Relaxed surfaces of Cu2CdSnTeSe3 (Cm)

Miller indices refer to the conventional cell with roughly a = 8.4 Å, b = 8.4 Å, c = 7.2 Å, beta = 125.5°. A slab's termination, or an adsorbate's site, needn't be the most stable one. Unless it was free, the lattice is the bulk crystal's, which may come from another functional.

A (001) slab (3 Cd, 6 Cu, 9 Se, 3 Sn and 3 Te atoms), relaxed in r2SCAN with the first 14 atoms held:
24
Lattice="5.9535 0 0 -0.0154 5.9535 0 0 0 31.9236" pbc="T T F"
Se 2.948 2.998 11.672
Te -0.004 5.942 11.733
Cu 1.532 1.594 13.038
Cu 4.348 4.418 13.038
Se 2.992 0.07 14.256
Se 5.876 2.961 14.256
Cd 1.388 4.553 15.828
Sn 4.482 1.468 15.868
Se 5.895 0.058 17.52
Te 2.944 3.002 17.581
Cu 1.342 1.478 18.886
Cu 4.464 4.608 18.886
Se 2.87 0.021 20.104
Se 5.924 3.083 20.104
Se 0.21 2.895 8.388
Cu 4.511 4.414 8.365
Se 2.851 5.928 8.385
Cd 4.417 1.541 9.944
Sn 1.533 4.411 10.021
Cd 4.403 1.549 21.713
Sn 1.461 4.48 21.708
Se 2.708 2.887 23.305
Te 0.123 0.14 23.536
Cu 4.326 4.428 23.469

A (001) slab (3 Cd, 6 Cu, 9 Se, 3 Sn and 3 Te atoms), relaxed in r2SCAN with the first 8 atoms held:
24
Lattice="5.9535 0 0 -0.0154 5.9535 0 0 0 30.271" pbc="T T F"
Se 5.895 0.058 13.038
Te 2.944 3.002 13.098
Cu 1.342 1.478 14.403
Cu 4.464 4.608 14.403
Se 2.87 0.021 15.622
Se 5.924 3.083 15.622
Cd 4.336 1.613 17.194
Sn 1.46 4.482 17.233
Te 0.554 5.385 7.293
Se 2.405 3.54 7.431
Cu 1.515 1.547 8.465
Cu 4.395 4.434 8.465
Se 3.064 0.115 9.771
Se 5.831 2.889 9.771
Cd 1.395 4.547 11.279
Sn 4.48 1.47 11.416
Te 5.887 0.066 18.946
Se 2.878 3.067 18.883
Cu 1.517 1.622 20.274
Cu 4.32 4.432 20.274
Se 3.038 0.136 21.493
Se 5.81 2.915 21.493
Cd 0.657 5.283 22.374
Sn 4.684 1.266 23.27

A (100) slab (3 Cd, 6 Cu, 9 Se, 3 Sn and 3 Te atoms), relaxed in r2SCAN with the first 8 atoms held:
24
Lattice="7.1783 0 0 0 8.4086 0 0 0 22.2604" pbc="T T F"
Cu 2.454 2.21 10.624
Cu 2.454 6.198 10.624
Cd 5.901 0 10.654
Sn 6.022 4.204 10.757
Te 1.424 0 11.428
Se 1.348 4.204 11.425
Se 4.67 2.162 11.636
Se 4.67 6.246 11.636
Sn 3.455 0 6.689
Cu 7.125 1.92 7.873
Cd 3.298 4.204 7.914
Te 6.076 4.204 7.898
Cu 7.125 6.489 7.873
Se 5.829 0 7.968
Se 2.245 1.897 8.204
Se 2.245 6.511 8.204
Cu 4.882 1.989 14.104
Cu 4.882 6.42 14.104
Sn 1.306 0 14.22
Cd 1.313 4.204 14.207
Se 3.802 0 14.923
Se 7.139 2.037 15.013
Se 7.139 6.371 15.013
Te 3.968 4.204 15.053

A (10-1) slab (3 Cd, 6 Cu, 9 Se, 3 Sn and 3 Te atoms), relaxed in r2SCAN with the first 8 atoms held:
24
Lattice="7.2394 0 0 0 8.4086 0 0 0 22.1943" pbc="T T F"
Se 6.976 2.042 10.595
Se 6.976 6.367 10.595
Se 3.641 4.204 10.781
Te 3.663 0 10.855
Cd 1.057 4.204 11.452
Sn 0.999 0 11.599
Cu 4.751 2.21 11.577
Cu 4.751 6.198 11.577
Se 6.225 0 7.277
Se 2.241 2.162 7.287
Te 6.171 4.204 7.289
Se 2.241 6.247 7.287
Cd 3.697 0 7.932
Cu 7.21 1.969 8.137
Cu 7.21 6.44 8.137
Sn 3.528 4.204 8.155
Se 4.5 2.276 14.008
Se 4.5 6.133 14.008
Se 1.067 0 14.254
Cd 5.656 0 14.269
Cu 2.198 2.064 14.337
Te 0.916 4.204 14.341
Cu 2.198 6.345 14.337
Sn 5.539 4.204 15.604
